Relaxed surfaces of LuIrSi3 (I4mm)

Miller indices refer to the conventional cell with roughly a = 4.1 Å, c = 9.7 Å. A slab's termination, or an adsorbate's site, needn't be the most stable one. Unless it was free, the lattice is the bulk crystal's, which may come from another functional.

A (101) slab (4 Ir, 4 Lu and 12 Si atoms), relaxed in r2SCAN with the first 8 atoms held:
20
Lattice="4.1215 0 0 -2.0608 5.3043 0 0 0 29.409" pbc="T T F"
Si 2.061 0.498 12.295
Ir 0 1.535 12.732
Si 0 3.656 13.626
Si 2.061 5.001 14.194
Lu 2.061 2.121 15.215
Si 0 4.201 16.092
Ir 2.061 5.238 16.53
Si 0 2.055 17.424
Lu -2.061 5.303 8.026
Si 2.061 2.179 8.305
Ir 0 3.147 8.889
Si 0 5.247 9.874
Si 0 1.389 10.402
Lu 2.061 3.704 11.42
Si 2.061 3.411 17.997
Lu 2.061 0.466 18.921
Si 0 2.591 19.872
Ir 2.061 3.605 20.305
Si 0 0.45 21.201
Si 2.061 1.708 21.701

A (101) slab (8 Ir, 8 Lu and 24 Si atoms), relaxed in r2SCAN with the first 18 atoms held:
40
Lattice="5.6905 0 0 -2.7054 7.6835 0 0 0 30.431" pbc="T T F"
Si 1.21 1.741 12.295
Si 2.703 5.582 12.295
Ir 2.923 3.286 12.732
Ir -1.275 7.128 12.732
Si -0.79 2.518 13.626
Si 0.702 6.36 13.626
Si 5.408 0.11 14.194
Si 1.21 3.951 14.194
Lu 2.723 1.153 15.215
Lu -1.475 4.995 15.215
Si -0.282 2.321 16.092
Si 1.21 6.162 16.092
Ir 5.629 0.024 16.53
Ir 1.431 3.866 16.53
Si 3.408 3.098 17.424
Si -0.79 6.939 17.424
Si 3.916 0.69 17.991
Si -0.282 4.531 17.991
Lu 5.581 0.034 8.061
Si 2.723 1.17 8.384
Si -1.52 4.997 8.586
Ir 4.386 2.693 8.978
Ir 0.159 6.607 8.96
Si 0.753 2.05 9.756
Si 2.1 5.685 9.767
Si 2.707 3.387 10.382
Si -1.517 7.156 10.429
Lu 4.221 0.579 11.374
Lu 0.017 4.408 11.391
Lu 1.207 1.767 18.986
Lu 2.748 5.532 18.974
Si -0.308 6.759 19.803
Si 3.924 2.898 19.98
Ir 4.118 0.592 20.296
Ir -0.081 4.483 20.344
Si -2.238 7.561 21.161
Si 1.9 3.576 21.254
Si 2.361 1.23 21.829
Si 3.808 5.157 21.859
Lu 1.187 6.18 22.243

A (100) slab (6 Ir, 6 Lu and 18 Si atoms), relaxed in r2SCAN:
30
Lattice="4.1215 0 0 0 9.7752 0 0 0 25.5438" pbc="T T F"
Si 2.061 2.261 7.548
Si 0 5.695 7.506
Si 2.061 7.118 7.505
Ir 0 3.361 7.686
Lu 0 0.072 7.97
Si 0 7.133 9.581
Ir 2.061 8.282 9.646
Si 0 2.333 9.708
Lu 2.061 4.895 9.666
Si 2.061 0.842 9.755
Si 0 5.712 11.687
Si 2.061 7.194 11.698
Lu 0 0.008 11.776
Si 2.061 2.285 11.796
Ir 0 3.408 11.774
Si 0 7.173 13.748
Si 0 2.306 13.846
Lu 2.061 4.895 13.768
Ir 2.061 8.296 13.77
Si 2.061 0.824 13.857
Si 0 5.729 15.788
Si 2.061 7.221 15.836
Lu 0 0.008 15.878
Ir 0 3.394 15.898
Si 2.061 2.246 15.963
Lu 2.061 4.96 17.574
Ir 2.061 8.249 17.858
Si 2.061 0.807 18.038
Si 0 2.231 18.039
Si 0 7.148 17.996

A (112) slab (6 Ir, 6 Lu and 18 Si atoms), relaxed in r2SCAN with the first 10 atoms held:
30
Lattice="5.6905 0 0 0 5.8287 0 0 0 28.9346" pbc="T T F"
Ir 5.629 0 12.626
Si 3.916 1.457 13.301
Si 3.916 4.372 13.301
Lu 1.231 2.914 13.397
Si 1.915 0 13.805
Ir 4.136 2.914 15.129
Si 2.423 1.457 15.805
Si 2.423 4.372 15.805
Lu 5.429 0 15.9
Si 0.423 2.914 16.308
Ir 2.876 0 7.909
Si 1.294 1.645 8.208
Si 1.294 4.183 8.208
Si 5.075 0 8.494
Lu 4.164 2.914 8.597
Ir 1.415 2.914 10.253
Lu 2.705 0 10.728
Si 5.436 1.378 10.729
Si 5.436 4.451 10.729
Si 3.428 2.914 11.338
Ir 2.58 0 17.639
Si 0.923 1.525 18.335
Lu 3.958 2.914 18.346
Si 0.923 4.303 18.335
Si 4.595 0 18.794
Ir 1.123 2.914 20.252
Lu 2.368 0 20.598
Si 5.07 1.332 20.846
Si 5.07 4.497 20.846
Si 3.211 2.914 21.303

A (213) slab (7 Ir, 7 Lu and 21 Si atoms), relaxed in r2SCAN with the first 15 atoms held:
35
Lattice="5.6905 0 0 1.4926 9.0943 0 0 0 26.0604" pbc="T T F"
Lu 4.216 2.11 10.829
Ir 2.923 5.124 10.89
Si 1.21 3.537 11.138
Si 1.21 6.339 11.94
Si 4.9 4.799 12.023
Lu 4.216 7.713 12.433
Ir 1.431 1.633 12.494
Si 5.408 0.046 12.742
Si 5.408 2.848 13.544
Si 3.408 1.309 13.628
Lu 2.723 4.223 14.037
Ir 1.431 7.237 14.098
Si 5.408 5.65 14.346
Si 5.408 8.452 15.149
Si 3.408 6.912 15.232
Si 2.713 1.302 7.942
Lu 5.625 0.237 8.01
Ir 4.338 2.934 8.035
Si 2.694 4.432 8.605
Si 0.829 2.834 8.661
Si 2.683 6.929 9.31
Ir 4.38 8.518 9.306
Lu 5.623 5.536 9.381
Si 1.271 0.72 10.357
Si 6.363 8.216 10.413
Lu 1.228 0.738 15.509
Ir 5.585 3.773 15.753
Si 3.972 2.062 16.063
Si 3.84 5.009 16.847
Si 1.856 3.324 16.954
Lu 1.201 6.329 16.951
Ir 4.116 0.06 17.326
Si 3.911 7.477 17.577
Si 2.034 8.96 18.238
Si 2.37 1.37 18.261
